Relaxed structures: R-3c NdAlO3(01-12) on I41/a SrMoO4(001)

1 cell of NdAlO3(01-12) on 1 of SrMoO4(001), with [01-1-1] along [100]; the film is strained by +2.2% and +1.4% in the plane and −1.6% along its normal. The learned potential PET-MAD placed the film on the substrate, for up to three pairs of terminations. DFT then relaxed up to 6 Å on each side of the interface, with the rest of the substrate held and the rest of the film rigid, and the same atoms of each slab alone.

The interface (10 Al, 7 Mo, 10 Nd, 58 O and 7 Sr atoms), relaxed in r2SCAN+rVV10:
92
Lattice="5.3917 0 0 0 5.3917 0 0 0 53.76" pbc="T T F"
O 4.553 1.185 6.847
O 0.833 4.214 6.844
Mo 5.388 0.002 7.833
Sr 2.691 2.696 7.814
O 1.288 0.849 8.755
O 4.1 4.542 8.753
O 4.12 1.903 9.773
O 1.27 3.488 9.774
Sr 2.694 0 10.74
Mo 5.391 2.695 10.731
O 0.76 1.437 11.72
O 4.63 3.954 11.719
O 3.457 1.424 12.741
O 1.934 3.968 12.741
Sr 0 0 13.721
Mo 2.696 2.696 13.721
O 1.424 1.934 14.701
O 3.968 3.457 14.701
O 3.968 0.761 15.714
O 1.424 4.63 15.714
Mo 2.696 0 16.694
Sr 0 2.696 16.694
O 1.934 1.272 17.674
O 3.457 4.12 17.674
O 4.63 1.272 18.687
O 0.761 4.12 18.687
Mo 0 0 19.667
Sr 2.696 2.696 19.667
O 1.272 0.761 20.647
O 4.12 4.63 20.647
O 4.126 1.927 21.671
O 1.258 3.466 21.67
Sr 2.696 5.388 22.629
Mo 5.39 2.693 22.655
O 0.787 1.455 23.647
O 4.609 3.926 23.662
O 3.445 1.342 24.615
O 1.951 4.054 24.625
Mo 2.673 2.681 25.494
Sr 5.372 5.381 25.752
O 1.364 2.051 26.493
O 3.921 3.278 26.582
O 0.138 5.173 28.083
Nd 0.133 2.867 28.492
O 1.521 1.502 29.811
Al 0.204 0.109 29.898
O 4.229 1.494 29.929
O 1.52 4.032 30.138
Al 2.848 2.705 30.214
O 4.206 4.024 30.23
Nd 2.852 0.022 31.772
O 0.292 0.289 31.822
Nd 0.171 2.724 31.937
O 2.751 2.453 31.955
O 4.163 4.144 33.45
O 1.466 4.035 33.637
Al 0.173 0.044 33.716
O 4.269 1.431 33.831
Al 2.874 2.73 33.757
O 1.556 1.34 33.989
Nd 2.901 0.044 35.58
Nd 0.178 2.745 35.575
O 3.036 2.972 35.57
O 0.042 5.206 35.585
O 1.52 1.45 37.168
O 4.202 1.357 37.325
Al 0.212 0.046 37.421
Al 2.907 2.742 37.421
O 1.614 4.127 37.518
O 4.293 4.036 37.676
Nd 2.915 0.049 39.262
O 0.381 0.277 39.257
O 2.779 2.51 39.272
Nd 0.247 2.74 39.267
O 4.257 4.145 40.855
O 1.547 4.053 41.012
Al 0.253 0.046 41.108
Al 2.949 2.742 41.108
O 4.332 1.431 41.204
O 1.637 1.345 41.36
O 3.035 2.985 42.919
Nd 0.266 2.743 42.958
Nd 2.954 0.081 43.097
O 0.163 5.232 43.053
O 1.61 1.476 44.713
Al 2.965 2.788 44.682
O 4.285 1.453 44.782
O 1.59 3.987 44.98
Al 0.234 5.325 45.005
O 4.311 3.964 45.092
Nd 0.278 2.474 46.514
O 0.304 0.375 46.778

The strained slab of R-3c NdAlO3(01-12) alone (10 Al, 10 Nd and 30 O atoms), relaxed in r2SCAN+rVV10:
50
Lattice="5.3917 0 0 0 5.3917 0 0 0 32" pbc="T T F"
O 0.096 5.095 6.709
Nd 0.117 2.945 7.061
O 1.504 1.534 8.336
Al 0.186 0.145 8.455
O 4.214 1.507 8.505
O 1.511 4.035 8.735
Al 2.833 2.701 8.798
O 4.189 4.007 8.817
Nd 2.838 0.017 10.353
O 0.282 0.302 10.389
O 2.723 2.437 10.535
Nd 0.155 2.731 10.506
O 4.148 4.142 12.02
O 1.452 4.039 12.212
Al 0.158 0.048 12.29
Al 2.855 2.726 12.333
O 4.251 1.43 12.409
O 1.538 1.339 12.567
O 3.018 2.971 14.149
Nd 2.883 0.043 14.158
Nd 0.16 2.744 14.154
O 0.024 5.205 14.163
O 1.502 1.448 15.746
O 4.184 1.356 15.903
Al 0.194 0.045 15.999
Al 2.889 2.741 15.999
O 1.596 4.126 16.096
O 4.275 4.035 16.254
Nd 2.897 0.048 17.841
O 0.363 0.276 17.835
Nd 0.229 2.739 17.845
O 2.761 2.509 17.85
O 4.239 4.144 19.433
O 1.529 4.052 19.59
Al 0.235 0.045 19.686
Al 2.931 2.741 19.686
O 4.314 1.43 19.783
O 1.619 1.344 19.939
Nd 0.248 2.742 21.536
O 3.017 2.984 21.497
O 0.145 5.231 21.631
Nd 2.936 0.08 21.675
O 1.592 1.475 23.291
Al 2.947 2.787 23.26
O 4.267 1.452 23.361
O 1.572 3.986 23.558
Al 0.216 5.324 23.583
O 4.293 3.963 23.67
Nd 0.26 2.473 25.092
O 0.286 0.374 25.356
